Relaxed structures: AgMg(110) on LaAlO3(10−10) (rhombohedral perovskite structure)

The metal film is strained to fit the substrate, and the learned potential PET-MAD placed it. DFT then relaxed the substrate's upper half and the film's two nearest planes, with the rest of the film rigid.

The interface (36 Ag, 24 Al, 24 La, 36 Mg and 72 O atoms), relaxed in r2SCAN+rVV10:
192
Lattice="4.056 -9.9083 0 14.1304 0 0 0 0 29.5983" pbc="T T F"
O 7.016 -8.366 5.501
O 13.299 -6.458 5.5
O 4.988 -3.412 5.501
O 11.271 -1.504 5.5
La 8.982 -7.933 6.414
La 15.004 -5.385 6.414
La 6.955 -2.979 6.414
La 12.976 -0.43 6.414
O 16.021 -8.204 6.619
O 7.731 -5.211 6.62
O 13.993 -3.25 6.619
O 5.703 -0.256 6.62
Al 6.019 -9.119 6.667
Al 12.059 -6.616 6.667
Al 3.991 -4.165 6.667
Al 10.031 -1.662 6.667
O 3.483 -5.816 6.94
O 10.541 -5.791 6.939
O 1.455 -0.862 6.94
O 8.513 -0.837 6.939
O 4.624 -8.256 7.311
O 11.666 -8.208 7.312
O 2.596 -3.302 7.311
O 9.638 -3.253 7.312
Al 17.16 -7.419 7.869
Al 9.093 -4.97 7.87
Al 15.132 -2.465 7.869
Al 7.065 -0.016 7.87
La 14.159 -8.623 8.011
La 6.109 -6.216 8.011
La 12.131 -3.669 8.011
La 4.08 -1.262 8.011
O 7.168 -8.876 8.05
O 13.05 -5.984 8.05
O 5.14 -3.922 8.05
O 11.022 -1.03 8.05
O 8.605 -6.692 8.636
O 15.605 -6.535 8.636
O 6.577 -1.738 8.636
O 13.577 -1.581 8.636
O 9.688 -9.088 8.993
O 16.726 -9.02 8.992
O 7.66 -4.134 8.993
O 14.698 -4.066 8.992
O 12.225 -9.685 9.473
O 3.985 -6.816 9.473
O 10.197 -4.731 9.473
O 1.957 -1.861 9.473
La 5.013 -9.512 9.594
Al 8.104 -8.254 9.596
La 11.067 -7.043 9.595
Al 14.153 -5.771 9.596
La 2.985 -4.558 9.594
Al 6.076 -3.3 9.596
La 9.039 -2.089 9.595
Al 12.125 -0.817 9.596
O 13.668 -7.5 10.194
O 6.546 -7.362 10.194
O 11.64 -2.546 10.194
O 4.518 -2.408 10.194
O 7.61 -9.846 10.515
O 12.679 -4.996 10.492
O 5.564 -4.887 10.483
O 10.668 -0.03 10.52
La 16.228 -7.821 11.027
La 8.134 -5.38 11.03
La 14.158 -2.869 11.043
Al 13.126 -9.08 11.072
O 9.034 -7.661 11.143
Al 5.056 -6.617 11.068
Al 11.104 -4.135 11.065
O 6.981 -2.711 11.148
Al 3.029 -1.649 11.066
O 13.222 -0.609 11.134
La 6.091 -0.373 11.103
O 15.187 -5.558 11.176
O 4.562 -8.327 11.664
O 11.582 -8.199 11.717
O 2.443 -3.35 11.672
O 9.508 -3.317 11.676
O 3.549 -5.87 11.939
O 8.56 -0.75 11.939
O 10.613 -5.705 11.997
O 1.593 -0.864 12.026
O 6.098 -6.356 12.644
La 5.062 -3.728 12.618
O 12.027 -3.533 12.646
La 7.114 -8.732 12.704
O 14.025 -8.479 12.695
La 13.085 -6.201 12.653
Al 16.143 -5.008 12.732
Al 8.037 -2.448 12.695
O 4.139 -1.504 12.69
La 11.114 -1.172 12.686
Al 4.107 -9.883 12.751
Al 10.128 -7.41 12.787
O 16.675 -9.006 13.213
O 9.605 -9.121 13.299
O 7.516 -4.157 13.349
O 14.549 -4.132 13.38
O 8.633 -6.591 13.577
O 6.594 -1.595 13.586
O 13.69 -1.593 13.594
O 15.66 -6.59 13.663
Al 15.283 -8.275 13.992
Al 7.16 -5.768 13.973
O 3.193 -4.3 13.977
Al 13.175 -3.208 14.024
O 9.32 -2.115 13.989
O 5.157 -9.099 14.129
La 10.04 -4.359 14.133
La 2.111 -2.2 14.093
O 11.363 -7.054 14.185
La 4.076 -6.951 14.219
Al 5.091 -0.717 14.165
La 12.29 -9.684 14.265
O 3.451 -0.289 14.812
O 14.641 -9.587 14.949
O 6.018 -6.03 15.224
O 12.024 -3.627 15.236
Mg 6.04 -9.476 15.989
Mg 11.013 -6.955 16.194
Mg 15.47 -9.836 16.741
Mg 6.682 -3.221 17.017
Ag 4.292 -1.795 17.022
Mg 15.809 -6.581 17.101
Mg 6.437 -6.412 17.071
Mg 11.515 -3.259 17.073
Ag 14.006 -1.367 17.121
Ag 3.753 -8.334 17.226
Ag 8.649 -8.202 17.168
Ag 13.433 -5.279 17.193
Ag 9.024 -5.016 17.186
Ag 4.046 -4.78 17.208
Ag 9.072 -1.74 17.229
Mg 6.71 -0.107 17.249
Ag 13.221 -8.154 17.301
Mg 1.681 -3.402 17.271
Ag 6.22 -8.528 18.84
Ag 11.191 -5.14 19.195
Ag 11.461 -1.528 19.214
Ag 2.051 -1.558 19.316
Ag 15.665 -8.324 19.352
Ag 10.982 -8.169 19.361
Mg 8.635 -6.661 19.435
Mg 4.139 -6.614 19.387
Ag 6.534 -4.848 19.364
Mg 4.252 -3.257 19.433
Mg 9.057 -3.34 19.438
Mg 13.632 -3.32 19.39
Mg 4.489 -0.028 19.4
Mg 9.141 -0.022 19.416
Mg 13.507 -6.606 19.525
Ag 15.959 -4.999 19.497
Ag 6.754 -1.72 19.498
Mg 13.877 -0.013 19.493
Ag 3.931 -8.267 21.699
Ag 8.641 -8.267 21.699
Ag 13.351 -8.267 21.699
Mg 6.395 -6.616 21.699
Mg 11.105 -6.616 21.699
Mg 15.815 -6.616 21.699
Ag 4.149 -4.964 21.699
Ag 8.859 -4.964 21.699
Ag 13.569 -4.964 21.699
Mg 1.903 -3.313 21.699
Mg 6.613 -3.313 21.699
Mg 11.323 -3.313 21.699
Ag 4.367 -1.661 21.699
Ag 9.077 -1.661 21.699
Ag 13.787 -1.661 21.699
Mg 2.121 -0.01 21.699
Mg 6.831 -0.01 21.699
Mg 11.541 -0.01 21.699
Ag 6.286 -8.267 24.024
Ag 10.996 -8.267 24.024
Ag 15.706 -8.267 24.024
Mg 4.04 -6.616 24.024
Mg 8.75 -6.616 24.024
Mg 13.46 -6.616 24.024
Ag 6.504 -4.964 24.024
Ag 11.214 -4.964 24.024
Ag 15.924 -4.964 24.024
Mg 4.258 -3.313 24.024
Mg 8.968 -3.313 24.024
Mg 13.678 -3.313 24.024
Ag 2.012 -1.661 24.024
Ag 6.722 -1.661 24.024
Ag 11.432 -1.661 24.024
Mg 4.476 -0.01 24.024
Mg 9.186 -0.01 24.024
Mg 13.896 -0.01 24.024

The strained film alone (36 Ag and 36 Mg atoms), relaxed in r2SCAN+rVV10:
72
Lattice="4.056 -9.9083 0 14.1304 0 0 0 0 29.5983" pbc="T T F"
Mg 6.384 -6.614 17.012
Mg 11.095 -6.603 17.022
Mg 15.852 -6.614 17.006
Mg 1.872 -3.316 17.015
Mg 6.624 -3.312 17.005
Mg 11.344 -3.316 17.015
Mg 2.133 -0.03 17.038
Mg 6.843 -0.01 17.022
Mg 11.504 -0.01 17.012
Ag 3.921 -8.325 17.201
Ag 8.652 -8.25 17.192
Ag 13.365 -8.208 17.201
Ag 13.566 -5.028 17.202
Ag 4.161 -4.919 17.199
Ag 8.861 -4.948 17.202
Ag 4.365 -1.703 17.209
Ag 9.074 -1.693 17.199
Ag 13.776 -1.612 17.205
Ag 6.291 -8.272 19.361
Ag 10.996 -8.271 19.383
Ag 15.714 -8.262 19.372
Mg 4.048 -6.618 19.4
Mg 8.747 -6.616 19.418
Mg 13.461 -6.618 19.442
Ag 6.506 -4.961 19.372
Ag 11.214 -4.973 19.366
Ag 15.927 -4.97 19.373
Mg 4.256 -3.315 19.437
Mg 8.976 -3.314 19.429
Mg 13.682 -3.315 19.395
Ag 2.018 -1.654 19.369
Ag 6.726 -1.667 19.374
Ag 11.441 -1.658 19.37
Mg 4.484 -0.008 19.409
Mg 9.191 -0.008 19.404
Mg 13.903 -0.007 19.439
Ag 3.931 -8.267 21.699
Ag 8.641 -8.267 21.699
Ag 13.351 -8.267 21.699
Mg 6.395 -6.616 21.699
Mg 11.105 -6.616 21.699
Mg 15.815 -6.616 21.699
Ag 4.149 -4.964 21.699
Ag 8.859 -4.964 21.699
Ag 13.569 -4.964 21.699
Mg 1.903 -3.313 21.699
Mg 6.613 -3.313 21.699
Mg 11.323 -3.313 21.699
Ag 4.367 -1.661 21.699
Ag 9.077 -1.661 21.699
Ag 13.787 -1.661 21.699
Mg 2.121 -0.01 21.699
Mg 6.831 -0.01 21.699
Mg 11.541 -0.01 21.699
Ag 6.286 -8.267 24.024
Ag 10.996 -8.267 24.024
Ag 15.706 -8.267 24.024
Mg 4.04 -6.616 24.024
Mg 8.75 -6.616 24.024
Mg 13.46 -6.616 24.024
Ag 6.504 -4.964 24.024
Ag 11.214 -4.964 24.024
Ag 15.924 -4.964 24.024
Mg 4.258 -3.313 24.024
Mg 8.968 -3.313 24.024
Mg 13.678 -3.313 24.024
Ag 2.012 -1.661 24.024
Ag 6.722 -1.661 24.024
Ag 11.432 -1.661 24.024
Mg 4.476 -0.01 24.024
Mg 9.186 -0.01 24.024
Mg 13.896 -0.01 24.024

The substrate's slab alone (24 Al, 24 La and 72 O atoms), relaxed in r2SCAN+rVV10:
120
Lattice="4.056 -9.9083 0 14.1304 0 0 0 0 29.5983" pbc="T T F"
O 7.016 -8.366 5.501
O 13.299 -6.458 5.5
O 4.988 -3.412 5.501
O 11.271 -1.504 5.5
La 8.982 -7.933 6.414
La 15.004 -5.385 6.414
La 6.955 -2.979 6.414
La 12.976 -0.43 6.414
O 16.021 -8.204 6.619
O 7.731 -5.211 6.62
O 13.993 -3.25 6.619
O 5.703 -0.256 6.62
Al 6.019 -9.119 6.667
Al 12.059 -6.616 6.667
Al 3.991 -4.165 6.667
Al 10.031 -1.662 6.667
O 3.483 -5.816 6.94
O 10.541 -5.791 6.94
O 1.455 -0.862 6.94
O 8.513 -0.837 6.94
O 4.624 -8.256 7.311
O 11.666 -8.208 7.312
O 2.596 -3.302 7.311
O 9.638 -3.253 7.312
Al 17.16 -7.419 7.869
Al 9.093 -4.97 7.87
Al 15.132 -2.465 7.869
Al 7.065 -0.016 7.87
La 14.159 -8.623 8.011
La 6.109 -6.216 8.011
La 12.131 -3.669 8.011
La 4.08 -1.262 8.011
O 7.168 -8.876 8.05
O 13.05 -5.984 8.05
O 5.14 -3.922 8.05
O 11.022 -1.03 8.05
O 8.605 -6.692 8.636
O 15.605 -6.535 8.636
O 6.577 -1.738 8.636
O 13.577 -1.581 8.636
O 9.688 -9.088 8.993
O 16.726 -9.02 8.992
O 7.66 -4.134 8.993
O 14.698 -4.066 8.992
O 12.225 -9.685 9.473
O 3.985 -6.816 9.473
O 10.197 -4.731 9.473
O 1.957 -1.861 9.473
La 5.013 -9.512 9.594
Al 8.104 -8.254 9.596
La 11.067 -7.043 9.595
Al 14.153 -5.771 9.596
La 2.985 -4.558 9.594
Al 6.076 -3.3 9.596
La 9.039 -2.089 9.595
Al 12.125 -0.817 9.596
O 13.668 -7.5 10.194
O 6.546 -7.362 10.194
O 11.64 -2.546 10.194
O 4.518 -2.408 10.194
O 7.598 -9.84 10.493
O 12.681 -4.996 10.493
O 5.57 -4.886 10.493
O 10.653 -0.042 10.493
Al 13.128 -9.078 11.062
La 16.221 -7.825 11.053
Al 5.055 -6.616 11.062
La 8.138 -5.34 11.054
Al 11.1 -4.123 11.062
La 14.193 -2.871 11.053
Al 3.027 -1.662 11.062
La 6.11 -0.386 11.054
O 9.008 -7.641 11.174
O 15.228 -5.575 11.173
O 6.98 -2.687 11.174
O 13.2 -0.621 11.173
O 4.506 -8.322 11.652
O 11.54 -8.247 11.652
O 2.478 -3.367 11.652
O 9.512 -3.293 11.652
O 3.607 -5.847 12.02
O 10.607 -5.688 12.02
O 1.579 -0.893 12.02
O 8.579 -0.734 12.02
O 14.053 -8.443 12.611
O 6.16 -6.42 12.611
O 12.025 -3.489 12.611
O 4.132 -1.465 12.611
La 7.077 -8.718 12.652
La 13.096 -6.162 12.653
La 5.049 -3.763 12.652
La 11.068 -1.208 12.653
Al 10.113 -7.412 12.781
Al 2.046 -4.964 12.78
Al 8.085 -2.458 12.781
Al 0.018 -0.01 12.78
O 9.562 -9.129 13.333
O 16.607 -9.08 13.333
O 7.534 -4.175 13.333
O 14.579 -4.126 13.333
O 8.669 -6.586 13.719
O 15.725 -6.565 13.719
O 6.641 -1.632 13.719
O 13.697 -1.611 13.719
O 5.203 -9.129 14.036
Al 15.216 -8.217 13.984
O 11.472 -7.183 14.036
Al 7.147 -5.766 13.984
O 3.175 -4.175 14.036
Al 13.188 -3.263 13.984
O 9.444 -2.229 14.036
Al 5.119 -0.812 13.984
La 12.252 -9.404 14.245
La 4.202 -6.998 14.245
La 10.224 -4.449 14.245
La 2.174 -2.044 14.245
O 14.234 -8.997 15.144
O 5.901 -5.9 15.145
O 12.206 -4.043 15.144
O 3.873 -0.946 15.145

The strained film alone (36 Ag and 36 Mg atoms), relaxed in r2SCAN+rVV10:
72
Lattice="4.056 -9.9083 0 14.1304 0 0 0 0 29.5983" pbc="T T F"
Mg 5.477 -9.313 17.357
Mg 10.188 -9.313 17.357
Mg 14.898 -9.313 17.357
Mg 5.695 -6.01 17.357
Mg 10.406 -6.01 17.357
Mg 15.116 -6.01 17.357
Mg 1.203 -2.707 17.357
Mg 5.914 -2.707 17.357
Mg 10.624 -2.707 17.357
Ag 3.232 -7.661 17.586
Ag 7.942 -7.661 17.586
Ag 12.652 -7.661 17.586
Ag 3.45 -4.358 17.586
Ag 8.16 -4.358 17.586
Ag 12.871 -4.358 17.586
Ag 3.668 -1.055 17.586
Ag 8.378 -1.055 17.586
Ag 13.089 -1.055 17.586
Ag 5.594 -7.662 19.703
Ag 10.304 -7.662 19.703
Ag 15.014 -7.662 19.703
Ag 5.812 -4.359 19.703
Ag 10.522 -4.359 19.703
Ag 15.232 -4.359 19.703
Ag 1.32 -1.056 19.703
Ag 6.03 -1.056 19.703
Ag 10.74 -1.056 19.703
Mg 7.84 -9.314 19.811
Mg 12.55 -9.314 19.811
Mg 17.26 -9.314 19.811
Mg 3.348 -6.011 19.811
Mg 8.058 -6.011 19.811
Mg 12.768 -6.011 19.811
Mg 3.566 -2.708 19.811
Mg 8.276 -2.708 19.811
Mg 12.986 -2.708 19.811
Mg 5.485 -9.313 22.081
Mg 10.195 -9.313 22.081
Mg 14.906 -9.313 22.081
Ag 3.239 -7.662 22.081
Ag 7.949 -7.662 22.081
Ag 12.66 -7.662 22.081
Mg 5.703 -6.011 22.081
Mg 10.413 -6.011 22.081
Mg 15.124 -6.011 22.081
Ag 3.457 -4.359 22.081
Ag 8.167 -4.359 22.081
Ag 12.878 -4.359 22.081
Mg 1.211 -2.708 22.081
Mg 5.921 -2.708 22.081
Mg 10.632 -2.708 22.081
Ag 3.675 -1.057 22.081
Ag 8.386 -1.057 22.081
Ag 13.096 -1.057 22.081
Mg 7.84 -9.313 24.405
Mg 12.551 -9.313 24.405
Mg 17.261 -9.313 24.405
Ag 5.594 -7.662 24.405
Ag 10.304 -7.662 24.405
Ag 15.015 -7.662 24.405
Mg 3.348 -6.011 24.405
Mg 8.058 -6.011 24.405
Mg 12.769 -6.011 24.405
Ag 5.812 -4.359 24.405
Ag 10.523 -4.359 24.405
Ag 15.233 -4.359 24.405
Mg 3.566 -2.708 24.405
Mg 8.276 -2.708 24.405
Mg 12.987 -2.708 24.405
Ag 1.32 -1.057 24.405
Ag 6.03 -1.057 24.405
Ag 10.741 -1.057 24.405
